Relaxed structures: MgYCuP2

Superlattices of MgYCuP2 and MgYCuAs2 were built with (0001) interfaces. Each has n planes of P and then n of As, and n was varied. Indices refer to the conventional cell of the ordered crystal (P3m1). Each stands free: its atoms and lattice relaxed, so the two kinds of layer share one in-plane lattice. The two pure crystals are given unstrained, in the same structure.

MgYCuP2 (P3m1), relaxed in PBEsol (VASP):
{"group": "P3m1", "cell": {"a": 3.995, "c": 6.651}, "sites": [["Cu", "1c", "2/3", "1/3", 0.6736], ["Mg", "1b", "1/3", "2/3", 0.4001], ["P", "1b", "1/3", "2/3", 0.7708], ["P", "1c", "2/3", "1/3", 0.2579], ["Y", "1a", 0, 0, 0.001]]}

MgYCuP2 (P3m1), relaxed in MS-B86bl (VASP):
{"group": "P3m1", "cell": {"a": 4.036, "c": 6.796}, "sites": [["Cu", "1c", "2/3", "1/3", 0.6815], ["Mg", "1b", "1/3", "2/3", 0.3998], ["P", "1b", "1/3", "2/3", 0.7671], ["P", "1c", "2/3", "1/3", 0.255], ["Y", "1a", 0, 0, 0]]}

MgYCuP2 (P3m1), relaxed in vdW-DF2 (SIESTA):
{"group": "P3m1", "cell": {"a": 4.127, "c": 6.869}, "sites": [["Cu", "1c", "2/3", "1/3", 0.6719], ["Mg", "1b", "1/3", "2/3", 0.4019], ["P", "1b", "1/3", "2/3", 0.772], ["P", "1c", "2/3", "1/3", 0.2571], ["Y", "1a", 0, 0, 0.0004]]}

MgYCuAsP (P3m1), 1 + 1 superlattice, relaxed in PBEsol (VASP):
{"group": "P3m1", "cell": {"a": 4.081, "c": 6.648}, "sites": [["As", "1b", "1/3", "2/3", 0.7772], ["Cu", "1c", "2/3", "1/3", 0.6546], ["Mg", "1b", "1/3", "2/3", 0.3964], ["P", "1c", "2/3", "1/3", 0.2662], ["Y", "1a", 0, 0, 0.009]]}

MgYCuAsP (P3m1), 1 + 1 superlattice, relaxed in MS-B86bl (VASP):
{"group": "P3m1", "cell": {"a": 4.114, "c": 6.772}, "sites": [["As", "1b", "1/3", "2/3", 0.7734], ["Cu", "1c", "2/3", "1/3", 0.6619], ["Mg", "1b", "1/3", "2/3", 0.3964], ["P", "1c", "2/3", "1/3", 0.2645], ["Y", "1a", 0, 0, 0.0072]]}

MgYCuAsP (P3m1), 1 + 1 superlattice, relaxed in vdW-DF2 (SIESTA):
{"group": "P3m1", "cell": {"a": 4.222, "c": 6.9}, "sites": [["As", "1b", "1/3", "2/3", 0.7822], ["Cu", "1c", "2/3", "1/3", 0.6435], ["Mg", "1b", "1/3", "2/3", 0.4016], ["P", "1c", "2/3", "1/3", 0.2668], ["Y", "1a", 0, 0, 0.0093]]}

MgYCuAsP (P3m1), 2 + 2 superlattice, relaxed in r2SCAN (VASP):
{"group": "P3m1", "cell": {"a": 4.09, "c": 13.586}, "sites": [["As", "1b", "1/3", "2/3", 0.3825], ["As", "1c", "2/3", "1/3", 0.6313], ["Cu", "1c", "2/3", "1/3", 0.323], ["Cu", "1c", "2/3", "1/3", 0.8448], ["Mg", "1b", "1/3", "2/3", 0.1962], ["Mg", "1b", "1/3", "2/3", 0.7055], ["P", "1b", "1/3", "2/3", 0.8886], ["P", "1c", "2/3", "1/3", 0.1301], ["Y", "1a", 0, 0, 0.002], ["Y", "1a", 0, 0, 0.4993]]}

MgYCuAsP (P3m1), 2 + 2 superlattice, relaxed in PBEsol (VASP):
{"group": "P3m1", "cell": {"a": 4.062, "c": 13.44}, "sites": [["As", "1b", "1/3", "2/3", 0.3833], ["As", "1c", "2/3", "1/3", 0.6301], ["Cu", "1c", "2/3", "1/3", 0.3238], ["Cu", "1c", "2/3", "1/3", 0.845], ["Mg", "1b", "1/3", "2/3", 0.1953], ["Mg", "1b", "1/3", "2/3", 0.7057], ["P", "1b", "1/3", "2/3", 0.89], ["P", "1c", "2/3", "1/3", 0.1289], ["Y", "1a", 0, 0, 0.0021], ["Y", "1a", 0, 0, 0.4993]]}

MgYCuAsP (P3m1), 2 + 2 superlattice, relaxed in vdW-DF2 (SIESTA):
{"group": "P3m1", "cell": {"a": 4.205, "c": 13.906}, "sites": [["As", "1b", "1/3", "2/3", 0.3851], ["As", "1c", "2/3", "1/3", 0.6311], ["Cu", "1c", "2/3", "1/3", 0.3176], ["Cu", "1c", "2/3", "1/3", 0.8452], ["Mg", "1b", "1/3", "2/3", 0.197], ["Mg", "1b", "1/3", "2/3", 0.7073], ["P", "1b", "1/3", "2/3", 0.8911], ["P", "1c", "2/3", "1/3", 0.1281], ["Y", "1a", 0, 0, 0.0016], ["Y", "1a", 0, 0, 0.4993]]}

MgYCuAs2 (P3m1), relaxed in PBEsol (VASP):
{"group": "P3m1", "cell": {"a": 4.129, "c": 6.798}, "sites": [["As", "1b", "1/3", "2/3", 0.7746], ["As", "1c", "2/3", "1/3", 0.2579], ["Cu", "1c", "2/3", "1/3", 0.6693], ["Mg", "1b", "1/3", "2/3", 0.4008], ["Y", "1a", 0, 0, 0.0008]]}

MgYCuAs2 (P3m1), relaxed in MS-B86bl (VASP):
{"group": "P3m1", "cell": {"a": 4.166, "c": 6.939}, "sites": [["As", "1b", "1/3", "2/3", 0.7696], ["As", "1c", "2/3", "1/3", 0.2543], ["Cu", "1c", "2/3", "1/3", 0.6806], ["Mg", "1b", "1/3", "2/3", 0.3994], ["Y", "1a", 0, 0, 0.9995]]}

MgYCuAs2 (P3m1), relaxed in vdW-DF2 (SIESTA):
{"group": "P3m1", "cell": {"a": 4.282, "c": 7.046}, "sites": [["As", "1b", "1/3", "2/3", 0.7786], ["As", "1c", "2/3", "1/3", 0.2589], ["Cu", "1c", "2/3", "1/3", 0.6598], ["Mg", "1b", "1/3", "2/3", 0.4058], ["Y", "1a", 0, 0, 0.0003]]}
